Relaxed structures from a DFT study of interstitial C near the interface of SiO2 on the polar faces of 4H-SiC

They can include metastable forms and reference structures, such as a clean host or a free molecule. Learned potentials proposed many of the starting structures, and made any amorphous part.

A periodic cell (C92H8O63Si120, charge +3, net moment 1 μB), relaxed in r2SCAN:
283
Lattice="11.0972 0 0 -0.4268 11.089 0 -0.8096 0.6209 25.9901" pbc="T T T"
C 4.039 4.69 0.478
C 4.922 1.692 0.646
C 3.165 7.684 0.598
C 10.844 0.174 0.738
C 7.953 1.096 0.717
C 1.877 2.444 0.741
C 0.949 5.344 0.689
C 6.16 6.915 0.673
C 8.28 9.082 0.686
C 2.312 10.626 0.733
C 10.001 3.104 0.762
C 7.019 3.945 0.752
C 9.191 6.111 0.769
C 0.188 8.352 0.777
C 5.295 9.875 0.766
Si 3.615 2.961 1.223
Si 2.75 5.926 1.154
Si 6.581 2.234 1.337
Si 5.723 5.19 1.271
Si 7.842 7.397 1.343
Si 4.872 8.147 1.312
Si 1.9 8.89 1.322
Si 7.023 10.381 1.252
Si 4.024 11.105 1.35
Si 1.451 0.724 1.359
Si 0.586 3.629 1.373
Si 8.724 4.367 1.371
Si -0.226 6.673 1.43
Si 9.979 9.569 1.361
Si 9.623 1.421 1.482
C 2.747 5.909 3.107
C 1.469 0.735 3.242
C 6.596 2.215 3.223
C 3.619 2.965 3.151
C 0.616 3.676 3.246
C 8.734 4.423 3.243
C 5.726 5.175 3.176
C 7.88 7.379 3.219
C 4.881 8.133 3.2
C 1.909 8.871 3.212
C 10.004 9.586 3.242
C 7.037 10.373 3.175
C 4.036 11.098 3.229
C 9.602 1.452 3.315
C -0.221 6.637 3.27
Si 6.173 0.495 3.847
Si 3.186 1.246 3.84
Si 5.309 3.454 3.83
Si 2.34 4.193 3.806
Si 7.435 5.657 3.844
Si 4.45 6.406 3.811
Si 1.503 7.144 3.838
Si 6.591 8.638 3.825
Si 0.209 1.962 3.904
Si 8.299 2.699 3.876
Si 10.442 4.909 3.878
Si 9.581 7.877 3.881
Si 3.61 9.373 3.851
Si 0.623 10.095 3.863
Si 8.727 10.818 3.885
C 6.182 0.489 5.742
C 3.192 1.246 5.745
C 5.322 3.455 5.735
C 2.347 4.201 5.721
C 7.449 5.666 5.74
C 4.462 6.412 5.721
C 1.5 7.143 5.734
C 6.599 8.633 5.73
C 3.618 9.372 5.749
C 0.205 1.973 5.777
C 8.306 2.706 5.758
C 10.446 4.923 5.759
C 9.591 7.877 5.764
C 0.631 10.1 5.76
C 8.733 10.825 5.768
Si 1.485 0.746 6.376
Si 9.587 1.469 6.372
Si 6.599 2.213 6.363
Si 3.62 2.97 6.366
Si 0.645 3.704 6.367
Si 8.735 4.433 6.369
Si 5.741 5.183 6.36
Si 2.771 5.917 6.373
Si -0.208 6.649 6.363
Si 7.873 7.394 6.363
Si 4.895 8.135 6.362
Si 1.917 8.867 6.37
Si 10.021 9.604 6.386
Si 7.026 10.349 6.384
Si 4.049 11.099 6.368
C -0.195 6.659 8.246
C 1.481 0.759 8.263
C 9.587 1.47 8.251
C 6.603 2.21 8.252
C 3.626 2.975 8.269
C 0.654 3.711 8.251
C 8.745 4.434 8.256
C 5.746 5.192 8.259
C 2.777 5.927 8.283
C 7.877 7.403 8.251
C 4.905 8.139 8.271
C 1.923 8.872 8.267
C 10.027 9.611 8.276
C 7.031 10.355 8.287
C 4.052 11.103 8.272
Si 10.054 3.183 8.848
Si 9.186 6.186 8.834
Si -0.229 0.257 8.889
Si 7.889 0.997 8.907
Si 4.902 1.749 8.897
Si 1.923 2.487 8.899
Si 7.011 3.935 8.85
Si 4.052 4.695 8.915
Si 1.072 5.426 8.907
Si 6.179 6.912 8.91
Si 3.21 7.65 8.913
Si 0.215 8.379 8.888
Si 8.316 9.119 8.896
Si 5.326 9.858 8.905
Si 2.331 10.614 8.853
C 10.072 3.167 10.717
C 7.008 3.923 10.723
C 9.205 6.188 10.693
C 2.316 10.637 10.725
C -0.234 0.265 10.79
C 7.896 0.997 10.836
C 4.902 1.764 10.824
C 1.926 2.502 10.811
C 4.065 4.707 10.835
C 1.087 5.426 10.826
C 6.185 6.922 10.845
C 0.223 8.382 10.796
C 8.323 9.115 10.8
C 5.324 9.875 10.837
C 3.219 7.67 10.856
Si 8.763 4.425 11.126
Si 4.001 11.127 11.319
Si 1.47 0.779 11.368
Si 0.623 3.704 11.449
Si 5.795 5.17 11.429
Si -0.205 6.645 11.411
Si 7.933 7.365 11.395
Si 1.92 8.934 11.352
Si 10.036 9.624 11.389
Si 7.054 10.349 11.426
Si 9.605 1.502 11.461
Si 6.619 2.223 11.453
Si 3.617 2.999 11.47
Si 2.794 5.934 11.469
Si 4.918 8.168 11.516
C 8.778 4.389 12.856
C 1.458 0.793 13.236
C 3.894 11.052 13.193
C 5.863 5.128 13.328
C -0.161 6.644 13.329
C 8.02 7.3 13.287
C 2.046 9.063 13.251
C 10.058 9.624 13.271
C 7.062 10.304 13.332
C 3.603 3.016 13.443
C 0.589 3.703 13.406
C 2.847 5.962 13.388
C 9.601 1.509 13.474
C 6.606 2.169 13.475
C 5.064 8.103 13.639
C 3.225 9.83 13.707
Si 7.693 5.487 13.84
Si 6.124 0.369 13.879
Si 3.1 1.293 13.917
Si 8.392 2.931 13.932
Si 10.251 4.872 13.877
Si 1.561 7.234 13.941
Si 9.695 7.875 13.875
Si 0.619 10.191 13.87
Si 0.234 1.966 14.021
Si 5.36 3.456 14.009
Si 2.254 4.283 14.043
Si 4.605 6.321 14.022
Si 6.831 8.522 13.967
Si 8.765 10.832 13.981
Si 4.297 9.221 15.01
C 8.775 4.477 15.185
H 1.445 7.358 15.391
O 2.997 1.05 15.543
O 9.64 7.983 15.507
O 0.729 10.248 15.509
O 5.244 10.741 15.502
O 5.5 3.605 15.643
O 7.069 8.534 15.609
O 8.758 10.499 15.604
O 0.488 1.693 15.676
O 1.965 4.466 15.656
O 4.726 6.123 15.652
Si 1.584 0.563 16.239
Si 8.554 8.98 16.19
H 8.761 4.52 16.269
O 3.526 8.656 16.257
Si 5.124 4.86 16.605
H 10.328 1.662 17.048
O 7.291 1.208 17.161
Si 2.301 4.92 17.178
Si 5.589 11.31 17.156
O 2.218 6.528 17.337
O 3.814 4.439 17.448
Si 2.974 7.913 17.62
O 4.735 1.052 17.665
O 6.189 5.265 17.735
O 9.865 1.284 17.807
O 8.68 8.811 17.76
O 1.319 11.408 17.819
O 5.782 9.89 17.875
Si 8.421 1.841 18.225
O 8.49 3.481 18.267
O 1.419 4.197 18.314
O 1.934 8.911 18.31
O 4.344 7.671 18.429
O 8.872 6.222 18.584
Si 8.414 7.739 18.956
Si 5.494 8.684 18.956
Si 1.435 10.281 19.023
Si 4.585 1.935 19.052
O 5.619 3.147 19.081
O 6.815 7.825 19.242
O 3.077 2.411 19.314
Si 5.893 4.732 19.283
Si 8.666 4.758 19.293
O 8.04 1.22 19.666
Si 1.892 3.433 19.684
O -0.019 10.125 19.673
H 4.805 5.425 19.961
O 7.271 4.88 20.114
O 5.082 0.931 20.197
O 9.232 8.289 20.221
O 2.516 10.582 20.21
O 0.621 2.623 20.268
O 9.879 4.499 20.311
O 4.908 9.366 20.275
O 2.367 4.495 20.841
Si 10.052 9.564 20.792
Si 4.051 10.641 20.764
Si 8.551 0.981 21.188
Si -0.517 3.335 21.197
O 9.017 10.718 21.252
O 9.48 2.243 21.622
O 1.025 6.598 21.706
O -0.179 8.996 22.038
Si 1.569 5.122 22.122
O 7.25 0.872 22.155
O 4.386 10.71 22.334
O 0.298 4.109 22.396
Si 0.235 7.597 22.709
Si 5.568 11.529 23.096
O 9.972 6.804 23.163
O 2.439 5.375 23.475
O 5.236 1.611 23.868
O 1.207 7.877 23.983
O 8.783 4.519 24.092
O 4.188 3.755 24.246
O 9.736 2.099 24.285
O 5.001 6.074 24.257
O 3.957 8.309 24.255
O 6.7 8.271 24.269
O 2.32 10.161 24.299
O 8.702 10.433 24.315
O 6.142 10.672 24.326
O -0.016 11.329 24.303
O 2.626 1.653 24.353
Si 9.567 5.917 24.43
Si 3.637 5.205 24.562
Si 2.439 8.615 24.726
Si 4.08 2.259 24.753
Si 5.31 7.576 24.786
Si 7.322 9.709 24.818
Si 10.043 0.606 24.856
Si 1.483 11.391 24.874
Si 8.772 3.173 25.025
O 7.431 2.184 25.32
O -0.124 5.755 25.281
O 8.571 6.838 25.348
H 0.986 3.082 25.635
H 6.237 4.546 25.646
H -0.646 8.924 25.671
H 4.451 10.505 25.664

A periodic cell (C92H8O63Si120, charge +4), relaxed in r2SCAN:
283
Lattice="11.0972 0 0 -0.4268 11.089 0 -0.8096 0.6209 25.9901" pbc="T T T"
C 4.038 4.689 0.473
C 4.921 1.692 0.642
C 3.165 7.685 0.593
C 10.843 0.174 0.733
C 7.957 1.098 0.704
C 1.877 2.446 0.736
C 7.018 3.945 0.747
C 0.946 5.342 0.677
C 6.16 6.915 0.668
C 8.28 9.083 0.681
C 2.312 10.628 0.728
C 9.999 3.103 0.757
C 9.194 6.111 0.758
C 0.189 8.353 0.771
C 5.294 9.875 0.76
Si 2.749 5.93 1.15
Si 3.613 2.965 1.219
Si 7.018 10.384 1.247
Si 6.573 2.237 1.334
Si 5.718 5.193 1.266
Si 7.837 7.402 1.34
Si 4.869 8.149 1.308
Si 1.9 8.894 1.318
Si 4.02 11.107 1.346
Si 1.449 0.726 1.355
Si 0.581 3.63 1.37
Si 8.721 4.369 1.367
Si -0.229 6.679 1.428
Si 9.975 9.572 1.358
Si 9.623 1.424 1.48
C 3.619 2.963 3.147
C 2.747 5.907 3.103
C 1.47 0.735 3.238
C 6.599 2.212 3.217
C 0.617 3.675 3.242
C 8.735 4.422 3.238
C 5.727 5.173 3.172
C 7.882 7.377 3.214
C 4.882 8.132 3.195
C 1.91 8.871 3.209
C 10.006 9.585 3.239
C 7.039 10.372 3.17
C 4.037 11.097 3.226
C 9.603 1.452 3.313
C -0.219 6.636 3.265
Si 6.17 0.495 3.849
Si 3.184 1.247 3.841
Si 5.307 3.456 3.83
Si 2.339 4.195 3.807
Si 7.433 5.658 3.845
Si 4.449 6.407 3.812
Si 1.503 7.146 3.84
Si 6.588 8.64 3.826
Si 0.209 1.963 3.905
Si 8.299 2.7 3.877
Si 10.441 4.91 3.879
Si 9.579 7.879 3.883
Si 3.609 9.374 3.853
Si 0.623 10.097 3.865
Si 8.726 10.819 3.886
C 6.184 0.487 5.741
C 3.194 1.244 5.742
C 5.324 3.453 5.731
C 2.349 4.199 5.719
C 7.45 5.665 5.738
C 4.464 6.411 5.719
C 1.502 7.142 5.732
C 6.601 8.632 5.726
C 3.62 9.37 5.747
C 0.207 1.972 5.775
C 8.308 2.704 5.756
C 10.448 4.922 5.757
C 9.593 7.876 5.762
C 0.633 10.099 5.758
C 8.735 10.824 5.766
Si 1.489 0.743 6.38
Si 9.591 1.467 6.377
Si 6.603 2.21 6.368
Si 3.622 2.966 6.371
Si 0.648 3.701 6.372
Si 8.738 4.43 6.373
Si 5.744 5.179 6.365
Si 2.774 5.914 6.378
Si -0.204 6.646 6.368
Si 7.876 7.391 6.368
Si 4.898 8.132 6.368
Si 1.921 8.864 6.376
Si 10.026 9.601 6.391
Si 7.03 10.347 6.39
Si 4.053 11.096 6.374
C -0.193 6.658 8.246
C 1.483 0.758 8.262
C 9.589 1.469 8.251
C 6.604 2.209 8.252
C 3.627 2.974 8.268
C 0.657 3.711 8.251
C 8.746 4.433 8.255
C 5.748 5.192 8.258
C 2.779 5.926 8.282
C 7.879 7.402 8.251
C 4.907 8.138 8.27
C 1.925 8.871 8.267
C 10.029 9.61 8.275
C 7.032 10.354 8.286
C 4.054 11.102 8.271
Si 9.19 6.184 8.84
Si -0.225 0.255 8.896
Si 7.892 0.995 8.914
Si 4.905 1.747 8.904
Si 1.926 2.485 8.905
Si 10.057 3.181 8.854
Si 7.013 3.933 8.856
Si 4.055 4.692 8.921
Si 1.076 5.425 8.914
Si 6.182 6.91 8.917
Si 3.214 7.649 8.921
Si 0.219 8.377 8.895
Si 8.319 9.117 8.903
Si 5.329 9.856 8.912
Si 2.334 10.611 8.859
C 10.074 3.166 10.719
C 7.01 3.921 10.723
C 9.208 6.187 10.694
C 2.319 10.636 10.726
C -0.232 0.265 10.791
C 7.899 0.996 10.837
C 4.904 1.764 10.825
C 1.929 2.502 10.812
C 4.068 4.706 10.835
C 1.089 5.425 10.827
C 6.188 6.921 10.845
C 0.226 8.382 10.797
C 8.326 9.114 10.801
C 5.326 9.874 10.838
C 3.222 7.669 10.857
Si 8.764 4.425 11.131
Si 4.003 11.126 11.325
Si 1.472 0.779 11.375
Si 5.797 5.17 11.434
Si -0.202 6.645 11.419
Si 7.935 7.365 11.401
Si 1.923 8.934 11.36
Si 10.038 9.623 11.396
Si 7.056 10.348 11.432
Si 9.607 1.501 11.47
Si 6.621 2.222 11.462
Si 3.619 2.999 11.478
Si 0.625 3.704 11.457
Si 2.796 5.935 11.475
Si 4.92 8.168 11.527
C 8.782 4.387 12.859
C 1.461 0.793 13.238
C 3.897 11.05 13.195
C 5.866 5.127 13.329
C -0.158 6.643 13.332
C 8.023 7.299 13.289
C 2.049 9.062 13.254
C 10.061 9.623 13.273
C 7.064 10.304 13.334
C 3.605 3.016 13.445
C 0.592 3.703 13.406
C 2.849 5.962 13.388
C 9.604 1.508 13.475
C 6.608 2.168 13.476
C 5.066 8.103 13.635
C 3.229 9.828 13.709
Si 7.695 5.486 13.845
Si 6.126 0.368 13.886
Si 3.103 1.292 13.922
Si 8.395 2.93 13.938
Si 10.253 4.872 13.883
Si 1.564 7.233 13.947
Si 9.697 7.875 13.881
Si 0.622 10.191 13.877
Si 0.238 1.965 14.026
Si 5.363 3.456 14.014
Si 2.256 4.284 14.048
Si 4.607 6.321 14.025
Si 6.834 8.521 13.971
Si 8.767 10.831 13.986
Si 4.3 9.224 15.018
C 8.777 4.476 15.188
H 1.447 7.356 15.397
O 3 1.048 15.544
O 9.639 7.983 15.511
O 0.731 10.251 15.513
O 5.246 10.742 15.502
O 5.504 3.607 15.645
O 7.07 8.534 15.61
O 8.759 10.499 15.605
O 0.494 1.696 15.676
O 1.962 4.47 15.656
O 4.73 6.123 15.652
Si 1.587 0.566 16.244
Si 8.554 8.981 16.196
H 8.762 4.518 16.272
O 3.53 8.651 16.259
Si 5.125 4.861 16.61
H 10.335 1.683 17.066
O 7.294 1.209 17.16
Si 2.3 4.921 17.181
Si 5.592 11.312 17.163
O 2.218 6.529 17.338
O 3.813 4.437 17.446
Si 2.974 7.914 17.625
O 4.737 1.051 17.669
O 6.189 5.269 17.738
O 9.865 1.286 17.811
O 8.679 8.814 17.764
O 1.321 11.414 17.823
O 5.783 9.888 17.874
Si 8.421 1.846 18.225
O 8.492 3.485 18.263
O 1.417 4.196 18.314
O 1.932 8.915 18.307
O 4.342 7.674 18.437
O 8.873 6.225 18.583
Si 8.414 7.741 18.96
Si 5.496 8.685 18.959
Si 1.435 10.283 19.024
Si 4.586 1.939 19.054
O 5.62 3.149 19.079
O 6.816 7.826 19.247
O 3.078 2.412 19.315
Si 5.894 4.734 19.287
Si 8.667 4.761 19.291
O 8.035 1.227 19.667
Si 1.892 3.432 19.682
O -0.02 10.131 19.672
H 4.806 5.425 19.966
O 7.274 4.881 20.115
O 5.081 0.937 20.203
O 9.234 8.291 20.224
O 2.517 10.581 20.211
O 0.622 2.622 20.272
O 9.88 4.501 20.308
O 4.915 9.372 20.279
O 2.365 4.496 20.84
Si 10.05 9.571 20.788
Si 4.05 10.643 20.762
Si 8.551 0.986 21.184
Si -0.518 3.337 21.194
O 9.015 10.722 21.253
O 9.478 2.248 21.626
O 1.027 6.605 21.703
O -0.179 9.007 22.039
Si 1.565 5.125 22.114
O 7.253 0.875 22.161
O 4.381 10.712 22.336
O 0.293 4.115 22.398
Si 0.234 7.605 22.698
Si 5.567 11.527 23.088
O 9.97 6.811 23.156
O 2.434 5.377 23.474
O 5.242 1.606 23.877
O 1.201 7.881 23.983
O 8.777 4.522 24.091
O 4.193 3.756 24.247
O 9.733 2.097 24.283
O 5.004 6.072 24.256
O 3.958 8.308 24.252
O 6.707 8.265 24.27
O 2.327 10.164 24.299
O 8.704 10.428 24.314
O 6.139 10.668 24.323
O -0.015 11.327 24.3
O 2.622 1.658 24.351
Si 9.566 5.919 24.414
Si 3.636 5.206 24.549
Si 4.08 2.259 24.743
Si 2.438 8.615 24.713
Si 10.043 0.602 24.845
Si 5.311 7.575 24.776
Si 7.321 9.707 24.807
Si 1.484 11.393 24.863
Si 8.772 3.174 25.016
O 7.43 2.181 25.32
O -0.129 5.762 25.278
O 8.576 6.839 25.346
H 0.985 3.084 25.63
H 6.234 4.545 25.641
H -0.644 8.925 25.665
H 4.451 10.504 25.657

A periodic cell (C92H8O63Si120, charge -1, net moment 1 μB), relaxed in r2SCAN:
283
Lattice="11.0972 0 0 -0.4268 11.089 0 -0.8096 0.6209 25.9901" pbc="T T T"
C 4.062 4.65 0.489
C 4.933 1.65 0.64
C 3.173 7.64 0.612
C 7.964 1.055 0.724
C 1.888 2.397 0.748
C 0.976 5.315 0.716
C 6.161 6.878 0.685
C 8.28 9.04 0.692
C 2.321 10.575 0.747
C 10.854 0.124 0.755
C 10.017 3.067 0.775
C 7.037 3.905 0.761
C 9.188 6.082 0.802
C 0.187 8.304 0.789
C 5.306 9.832 0.773
Si 3.628 2.914 1.226
Si 2.758 5.869 1.16
Si 6.6 2.19 1.336
Si 5.742 5.145 1.28
Si 7.858 7.335 1.342
Si 4.881 8.101 1.321
Si 1.9 8.833 1.333
Si 7.037 10.335 1.261
Si 1.463 0.677 1.371
Si 0.609 3.594 1.375
Si 8.742 4.334 1.379
Si -0.22 6.601 1.425
Si 9.988 9.513 1.369
Si 4.036 11.058 1.355
Si 9.637 1.379 1.485
C 3.626 2.917 3.15
C 2.757 5.862 3.111
C 1.476 0.686 3.248
C 6.602 2.169 3.22
C 0.626 3.627 3.249
C 8.743 4.375 3.248
C 5.735 5.13 3.178
C 7.883 7.336 3.221
C 4.885 8.089 3.202
C 1.912 8.823 3.218
C 10.008 9.537 3.247
C 7.042 10.329 3.178
C 4.041 11.054 3.229
C 9.611 1.405 3.316
C -0.213 6.59 3.275
Si 3.193 1.197 3.849
Si 5.318 3.406 3.831
Si 2.347 4.146 3.812
Si 7.445 5.613 3.845
Si 4.456 6.359 3.813
Si 1.505 7.091 3.844
Si 6.599 8.589 3.827
Si 6.179 0.447 3.851
Si 0.219 1.913 3.913
Si 8.308 2.651 3.878
Si 10.454 4.863 3.883
Si 9.59 7.822 3.881
Si 3.614 9.325 3.857
Si 0.628 10.044 3.874
Si 8.735 10.769 3.889
C 6.182 0.439 5.739
C 3.196 1.195 5.747
C 5.324 3.404 5.727
C 2.352 4.15 5.718
C 7.452 5.617 5.733
C 4.463 6.363 5.713
C 1.505 7.096 5.736
C 6.6 8.586 5.722
C 3.618 9.325 5.747
C 0.214 1.918 5.783
C 8.313 2.654 5.752
C 10.456 4.872 5.757
C 9.595 7.828 5.76
C 0.634 10.051 5.764
C 8.737 10.776 5.765
Si 1.496 0.691 6.403
Si 9.593 1.417 6.381
Si 6.602 2.162 6.363
Si 3.622 2.919 6.376
Si 0.653 3.65 6.378
Si 8.741 4.384 6.364
Si 5.739 5.134 6.355
Si 2.773 5.867 6.38
Si -0.204 6.601 6.369
Si 7.874 7.35 6.359
Si 4.894 8.086 6.365
Si 1.92 8.82 6.389
Si 10.024 9.554 6.396
Si 7.028 10.299 6.387
Si 4.049 11.048 6.387
C 9.595 1.416 8.247
C 6.605 2.16 8.232
C 8.749 4.386 8.234
C 5.738 5.141 8.233
C -0.197 6.609 8.24
C 7.873 7.361 8.23
C 1.498 0.695 8.287
C 3.624 2.919 8.263
C 0.661 3.652 8.252
C 2.772 5.869 8.275
C 4.896 8.085 8.252
C 1.923 8.822 8.274
C 10.029 9.562 8.275
C 7.032 10.304 8.269
C 4.052 11.048 8.277
Si 10.055 3.132 8.848
Si 7.01 3.891 8.826
Si 9.175 6.144 8.822
Si 7.888 0.944 8.904
Si 4.905 1.697 8.911
Si 1.93 2.426 8.93
Si 4.046 4.636 8.922
Si 1.066 5.371 8.914
Si 6.174 6.861 8.894
Si 3.201 7.592 8.925
Si 0.215 8.329 8.909
Si 8.315 9.074 8.904
Si 5.329 9.801 8.913
Si 2.348 10.546 8.928
Si -0.644 11.292 8.914
C 10.065 3.122 10.704
C 7.008 3.894 10.67
C 9.173 6.156 10.663
C 7.893 0.949 10.805
C 4.915 1.718 10.797
C 1.932 2.436 10.833
C 4.05 4.639 10.825
C 1.06 5.366 10.819
C 6.173 6.865 10.791
C 3.203 7.589 10.83
C 0.214 8.325 10.794
C 8.321 9.076 10.795
C 5.332 9.797 10.798
C 2.35 10.544 10.816
C -0.643 11.303 10.8
Si 8.751 4.391 11.096
Si 1.504 0.707 11.441
Si 9.6 1.449 11.446
Si 6.629 2.209 11.422
Si 5.784 5.124 11.396
Si -0.249 6.59 11.396
Si 7.891 7.334 11.393
Si 10.041 9.575 11.415
Si 7.033 10.303 11.433
Si 4.071 11.075 11.417
Si 3.627 2.921 11.526
Si 0.62 3.641 11.466
Si 2.772 5.865 11.47
Si 4.898 8.094 11.494
Si 1.919 8.815 11.46
C 8.762 4.389 12.816
C 4.179 11.351 13.186
C 1.489 0.717 13.286
C 6.691 2.267 13.343
C 5.835 5.102 13.278
C -0.308 6.544 13.287
C 7.903 7.312 13.289
C 1.839 8.736 13.33
C 10.055 9.592 13.288
C 7.047 10.301 13.32
C 9.582 1.477 13.406
C 0.569 3.642 13.417
C 2.769 5.874 13.371
C 3.593 2.989 13.484
C 4.909 8.039 13.453
Si 10.207 4.819 13.85
Si 7.651 5.473 13.799
Si 9.604 7.849 13.848
Si 6.262 0.544 13.887
Si 8.385 2.929 13.858
Si 4.552 6.273 13.946
Si 1.372 7.035 13.921
Si 0.683 10.087 13.926
Si 8.751 10.797 13.929
Si 0.208 1.885 14
Si 5.365 3.429 13.954
Si 6.648 8.561 13.977
Si 3.172 1.196 14.078
Si 2.258 4.205 14.053
Si 3.446 8.932 14.289
C 3.549 10.665 14.346
C 8.737 4.438 15.142
H 1.173 7.012 15.37
O 6.152 0.526 15.517
O 9.545 7.965 15.485
O 5.562 3.584 15.597
O 4.737 6.076 15.584
O 6.99 8.584 15.612
O 0.773 10.298 15.569
O 8.742 10.538 15.569
O 2.733 1.535 15.688
O 0.23 1.625 15.671
O 1.957 4.478 15.668
O 3.138 8.336 15.77
Si 8.492 9.027 16.131
H 8.717 4.467 16.228
Si 1.485 0.677 16.257
Si 5.151 4.831 16.539
Si 6.182 0.713 17.101
H 10.298 1.646 17.065
Si 2.341 4.938 17.166
Si 2.937 7.999 17.318
O 7.416 1.716 17.377
O 3.853 4.419 17.423
O 2.284 6.527 17.443
O 4.852 1.432 17.714
O 6.225 5.239 17.678
O 8.761 8.966 17.704
O 5.925 10.323 17.783
O 1.224 11.504 17.854
O 9.991 1.503 17.978
O 4.422 8.051 17.953
O 1.972 9.014 18.132
O 1.437 4.253 18.322
Si 8.582 2.123 18.405
O 8.693 3.751 18.5
Si 5.523 8.998 18.639
O 8.953 6.471 18.712
Si 8.385 7.981 18.923
Si 1.453 10.313 18.948
O 6.771 8.031 18.991
Si 4.579 2.147 19.146
Si 5.874 4.984 19.273
O 3.022 2.474 19.42
O 5.5 3.423 19.436
Si 8.701 5.05 19.469
Si 1.858 3.537 19.714
O 0.04 10.071 19.689
O 8.149 1.454 19.815
H 4.82 5.857 19.78
O 4.915 9.495 20.044
O 7.232 5.199 20.139
O 2.536 10.62 20.148
O 5.058 1.073 20.249
O 0.522 2.845 20.322
O 9.021 8.6 20.267
O 9.826 4.813 20.604
Si 4.081 10.712 20.669
Si 10.061 9.702 20.827
O 2.375 4.599 20.867
Si 8.638 1.162 21.313
Si -0.539 3.56 21.332
O 9.22 10.981 21.357
O 1.048 6.693 21.74
O 9.463 2.48 21.791
O -0.248 9.023 22.073
O 7.317 0.921 22.233
Si 1.626 5.233 22.163
O 4.482 10.66 22.242
O 0.374 4.229 22.522
Si 0.197 7.638 22.744
Si 5.591 11.511 23.078
O 9.968 6.798 23.191
O 2.528 5.502 23.486
O 5.203 1.565 23.843
O 1.154 7.922 24.028
O 8.829 4.475 24.094
O 4.121 3.712 24.218
O 9.786 2.054 24.328
O 5.074 6.007 24.293
O 3.94 8.202 24.257
O 6.685 8.253 24.268
O 2.383 10.132 24.324
O 8.698 10.403 24.325
O 6.139 10.647 24.317
O -0.003 11.242 24.326
O 2.609 1.605 24.363
Si 9.595 5.887 24.464
Si 3.676 5.188 24.591
Si 4.066 2.219 24.752
Si 5.323 7.528 24.808
Si 2.444 8.576 24.754
Si 7.314 9.681 24.832
Si 1.496 11.334 24.897
Si 9.634 11.641 24.885
Si 8.803 3.138 25.041
O 7.452 2.153 25.312
O -0.087 5.678 25.275
O 8.558 6.783 25.343
H 0.996 3.03 25.643
H 6.261 4.513 25.657
H -0.642 8.879 25.684
H 4.462 10.465 25.671
